Relaxed structures from a DFT study of N on Se's site in free-standing monolayer 1T-HfSe2

They can include metastable forms and reference structures, such as a clean host or a free molecule. Learned potentials proposed many of the starting structures, and made any amorphous part.

A slab (Hf36NSe71, charge -2, net moment 1 μB), relaxed in r2SCAN+rVV10:
108
Lattice="22.5286 0 0 -11.2643 19.5103 0 0 0 19" pbc="T T F"
Se 1.956 1.04 7.842
Se 20.576 1.04 7.843
Se 0.002 4.426 7.84
Se 3.739 4.327 7.949
Se 18.794 4.325 7.95
Se 5.659 1.078 7.986
Se 9.394 1.08 8.031
Se 13.138 1.081 8.035
Se 16.873 1.078 7.984
Se 7.517 4.336 8.003
Se 11.267 4.332 8.031
Se 15.016 4.337 8.002
Se -1.883 7.615 7.979
Se 1.886 7.616 7.984
Se 5.635 7.595 8.004
Se 9.391 7.592 8.022
Se 13.142 7.591 8.015
Se 16.899 7.595 8.006
Se -3.753 10.849 8.024
Se 3.756 10.849 8.029
Se 7.507 10.845 8.032
Se 11.266 10.841 8.015
Se 15.026 10.845 8.031
Se 0.003 10.851 8.037
Se -5.624 14.089 8.026
Se 1.877 14.094 8.046
Se 5.628 14.091 8.035
Se 9.385 14.089 8.006
Se 13.148 14.091 8.009
Se -7.49 17.325 7.981
Se -3.745 17.34 8.038
Se 0.002 17.342 8.045
Se 3.749 17.34 8.04
Se 7.493 17.326 7.985
Se 11.264 17.365 7.953
Se -1.873 14.094 8.05
Hf 3.736 0.006 9.51
Hf 18.797 0.014 9.511
Hf 0.002 0.236 9.492
Hf -1.672 3.138 9.49
Hf 1.674 3.136 9.491
Hf 5.568 3.254 9.512
Hf 16.959 3.26 9.512
Hf -3.724 6.45 9.512
Hf -0.001 6.488 9.508
Hf 3.727 6.45 9.512
Hf 9.424 16.311 9.515
Hf 13.107 16.311 9.515
Hf 7.499 0.008 9.587
Hf 11.265 0.004 9.602
Hf 15.031 0.01 9.586
Hf 9.372 3.251 9.583
Hf 13.158 3.252 9.583
Hf 7.496 6.496 9.56
Hf 11.268 6.503 9.577
Hf 15.036 6.501 9.559
Hf -5.622 9.745 9.583
Hf -1.882 9.746 9.585
Hf 1.88 9.744 9.586
Hf 5.625 9.746 9.584
Hf 9.387 9.76 9.579
Hf 13.148 9.761 9.577
Hf -7.514 13.022 9.584
Hf -3.759 13.005 9.601
Hf -0.002 13.002 9.604
Hf 3.759 13.006 9.603
Hf 7.518 13.023 9.585
Hf 11.268 13.023 9.562
Hf -5.643 16.26 9.587
Hf -1.884 16.26 9.604
Hf 1.881 16.261 9.606
Hf 5.646 16.264 9.587
N 0.001 2.17 10.142
Se -1.838 5.343 11.048
Se 1.839 5.345 11.049
Se 3.67 2.173 11.05
Se 7.471 2.186 11.113
Se 11.265 2.18 11.147
Se 15.057 2.185 11.114
Se 18.861 2.175 11.052
Se 5.603 5.403 11.096
Se 9.377 5.425 11.133
Se 13.152 5.425 11.129
Se 16.926 5.404 11.1
Se -3.75 8.629 11.112
Se -0.001 8.638 11.118
Se 3.75 8.628 11.113
Se 7.509 8.661 11.136
Se 11.264 8.671 11.133
Se 15.022 8.661 11.137
Se -5.642 11.917 11.142
Se 5.642 11.917 11.147
Se 9.396 11.93 11.132
Se 13.135 11.93 11.138
Se -7.543 15.199 11.114
Se 7.543 15.199 11.116
Se 11.266 15.209 11.105
Se -5.661 18.443 11.117
Se 5.662 18.444 11.114
Se -9.434 18.5 11.051
Se 9.436 18.499 11.054
Se -1.881 11.911 11.158
Se 1.88 11.91 11.153
Se -3.766 15.177 11.16
Se -0.001 15.174 11.159
Se 3.766 15.178 11.159
Se -1.887 18.436 11.152
Se 1.886 18.436 11.157

A slab (Hf36NSe71, net moment 1 μB), relaxed in rev-vdW-DF2:
108
Lattice="22.4991 0 0 -11.2495 19.4848 0 0 0 19" pbc="T T F"
Se 1.947 1.04 7.829
Se 20.55 1.039 7.83
Se 0.001 4.416 7.829
Se 3.728 4.318 7.921
Se 18.771 4.317 7.922
Se 11.249 17.343 7.926
Se 5.647 1.073 7.958
Se 9.38 1.075 8.003
Se 13.12 1.075 8.004
Se 16.852 1.072 7.96
Se 7.504 4.327 7.972
Se 11.25 4.323 7.994
Se 14.996 4.327 7.972
Se -1.878 7.602 7.959
Se 1.879 7.603 7.959
Se 5.625 7.584 7.973
Se 9.375 7.579 7.984
Se 13.124 7.578 7.984
Se 16.875 7.582 7.973
Se -3.746 10.833 8.004
Se 0 10.834 8.012
Se 3.747 10.833 8.006
Se 7.494 10.829 7.998
Se 11.25 10.825 7.987
Se 15.005 10.829 7.996
Se -5.617 14.071 8.005
Se -1.873 14.073 8.025
Se 1.874 14.073 8.026
Se 5.617 14.071 8.008
Se 9.37 14.07 7.977
Se 13.128 14.069 7.976
Se -7.481 17.303 7.96
Se -3.743 17.315 8.011
Se 0.001 17.317 8.025
Se 3.743 17.314 8.014
Se 7.48 17.303 7.963
Hf 3.726 0.014 9.507
Hf 18.773 0.014 9.51
Hf 0 0.231 9.502
Hf -1.677 3.135 9.502
Hf 1.675 3.135 9.501
Hf 16.939 3.25 9.501
Hf 5.557 3.25 9.499
Hf -3.718 6.437 9.501
Hf 3.723 6.438 9.5
Hf 0.004 6.47 9.508
Hf 7.484 6.485 9.542
Hf 15.019 6.485 9.542
Hf 11.25 13.011 9.546
Hf 9.409 16.294 9.505
Hf 13.088 16.294 9.504
Hf 7.486 0.01 9.579
Hf 11.25 0.006 9.593
Hf 15.013 0.01 9.581
Hf 9.357 3.246 9.567
Hf 13.14 3.246 9.568
Hf 11.251 6.49 9.557
Hf -5.616 9.729 9.569
Hf -1.878 9.725 9.58
Hf 1.878 9.727 9.581
Hf 5.616 9.73 9.571
Hf 9.371 9.745 9.559
Hf 13.129 9.745 9.558
Hf -7.508 13.005 9.571
Hf -3.756 12.987 9.595
Hf -0.001 12.983 9.6
Hf 3.755 12.987 9.597
Hf 7.508 13.005 9.573
Hf -5.642 16.244 9.581
Hf -1.882 16.24 9.599
Hf 1.88 16.24 9.6
Hf 5.64 16.243 9.584
N 0 2.167 10.159
Se 3.675 2.173 11.066
Se 7.464 2.185 11.12
Se 11.249 2.179 11.147
Se 15.034 2.186 11.121
Se 18.824 2.173 11.068
Se -1.844 5.345 11.067
Se 1.845 5.345 11.067
Se 5.597 5.396 11.103
Se 9.364 5.418 11.131
Se 13.134 5.418 11.132
Se 16.901 5.397 11.103
Se -3.749 8.619 11.121
Se 0 8.627 11.127
Se 3.75 8.619 11.122
Se 7.5 8.647 11.133
Se 15 8.648 11.133
Se 11.25 8.659 11.134
Se -5.637 11.9 11.149
Se 9.385 11.912 11.136
Se 13.114 11.912 11.135
Se -7.534 15.175 11.123
Se 7.534 15.175 11.126
Se 11.25 15.186 11.108
Se -5.654 18.42 11.126
Se 5.653 18.42 11.129
Se -9.418 18.465 11.068
Se 9.418 18.465 11.07
Se -1.88 11.895 11.164
Se 1.878 11.895 11.165
Se 5.636 11.9 11.151
Se -3.763 15.158 11.164
Se -0.001 15.155 11.171
Se 3.762 15.157 11.166
Se -1.884 18.413 11.162
Se 1.882 18.413 11.164

A slab (Hf36NSe71, charge -1), relaxed in rev-vdW-DF2:
108
Lattice="22.4991 0 0 -11.2495 19.4848 0 0 0 19" pbc="T T F"
Se 1.952 1.037 7.82
Se 20.546 1.037 7.82
Se 0 4.419 7.819
Se 3.731 4.319 7.916
Se 18.768 4.319 7.916
Se 11.25 17.34 7.916
Se 5.651 1.072 7.96
Se 9.381 1.074 8.011
Se 13.118 1.074 8.011
Se 16.847 1.071 7.96
Se 7.506 4.328 7.975
Se 11.25 4.323 7.999
Se 14.994 4.327 7.975
Se -1.879 7.606 7.959
Se 1.879 7.607 7.96
Se 5.626 7.585 7.976
Se 9.375 7.578 7.987
Se 13.123 7.578 7.987
Se 16.873 7.584 7.975
Se -3.746 10.835 8.013
Se 0 10.836 8.021
Se 3.746 10.835 8.012
Se 7.493 10.829 8
Se 11.25 10.824 7.987
Se 15.006 10.829 8.001
Se -5.614 14.071 8.014
Se -1.873 14.073 8.038
Se 1.873 14.074 8.037
Se 5.614 14.071 8.012
Se 9.369 14.068 7.975
Se 13.13 14.068 7.976
Se -7.476 17.302 7.961
Se -3.74 17.314 8.022
Se 0 17.317 8.037
Se 3.74 17.314 8.021
Se 7.476 17.303 7.961
Hf 3.726 0.012 9.502
Hf 18.772 0.015 9.504
Hf 0 0.232 9.488
Hf -1.677 3.135 9.489
Hf 1.676 3.134 9.488
Hf 5.557 3.249 9.497
Hf 16.938 3.251 9.497
Hf 3.722 6.438 9.498
Hf 18.78 6.437 9.497
Hf 0.002 6.471 9.501
Hf 7.483 6.484 9.544
Hf 15.017 6.486 9.544
Hf 11.249 13.01 9.544
Hf 9.409 16.295 9.497
Hf 13.087 16.293 9.497
Hf 7.487 0.01 9.586
Hf 11.25 0.006 9.602
Hf 15.013 0.011 9.586
Hf 9.357 3.246 9.571
Hf 13.14 3.246 9.571
Hf 11.25 6.49 9.559
Hf -5.616 9.729 9.573
Hf -1.878 9.726 9.586
Hf 1.878 9.727 9.586
Hf 5.616 9.73 9.573
Hf 9.37 9.745 9.56
Hf 13.128 9.746 9.559
Hf -7.507 13.006 9.574
Hf -3.755 12.987 9.605
Hf 0 12.983 9.611
Hf 3.755 12.988 9.604
Hf 7.508 13.006 9.572
Hf -5.641 16.243 9.588
Hf -1.881 16.241 9.611
Hf 1.88 16.241 9.61
Hf 5.64 16.244 9.586
N -0.001 2.167 10.146
Se 3.67 2.173 11.059
Se 7.462 2.187 11.121
Se 15.038 2.187 11.122
Se 18.829 2.174 11.06
Se -1.842 5.339 11.058
Se 1.841 5.339 11.058
Se 5.595 5.396 11.101
Se 9.364 5.418 11.133
Se 13.135 5.419 11.132
Se 16.903 5.396 11.101
Se -3.749 8.615 11.122
Se 0 8.622 11.126
Se 3.749 8.616 11.122
Se 7.5 8.648 11.133
Se 14.999 8.647 11.134
Se 11.25 8.659 11.133
Se 9.386 11.914 11.133
Se 13.113 11.913 11.134
Se -7.538 15.177 11.123
Se 7.538 15.177 11.122
Se 11.25 15.189 11.101
Se -5.657 18.422 11.127
Se 5.656 18.421 11.128
Se -9.422 18.468 11.059
Se 9.422 18.467 11.06
Se 11.25 2.181 11.151
Se -5.639 11.899 11.154
Se -1.88 11.892 11.172
Se 1.88 11.893 11.171
Se 5.639 11.9 11.153
Se -3.764 15.158 11.173
Se 0 15.155 11.181
Se 3.764 15.158 11.171
Se -1.884 18.414 11.171
Se 1.884 18.414 11.171
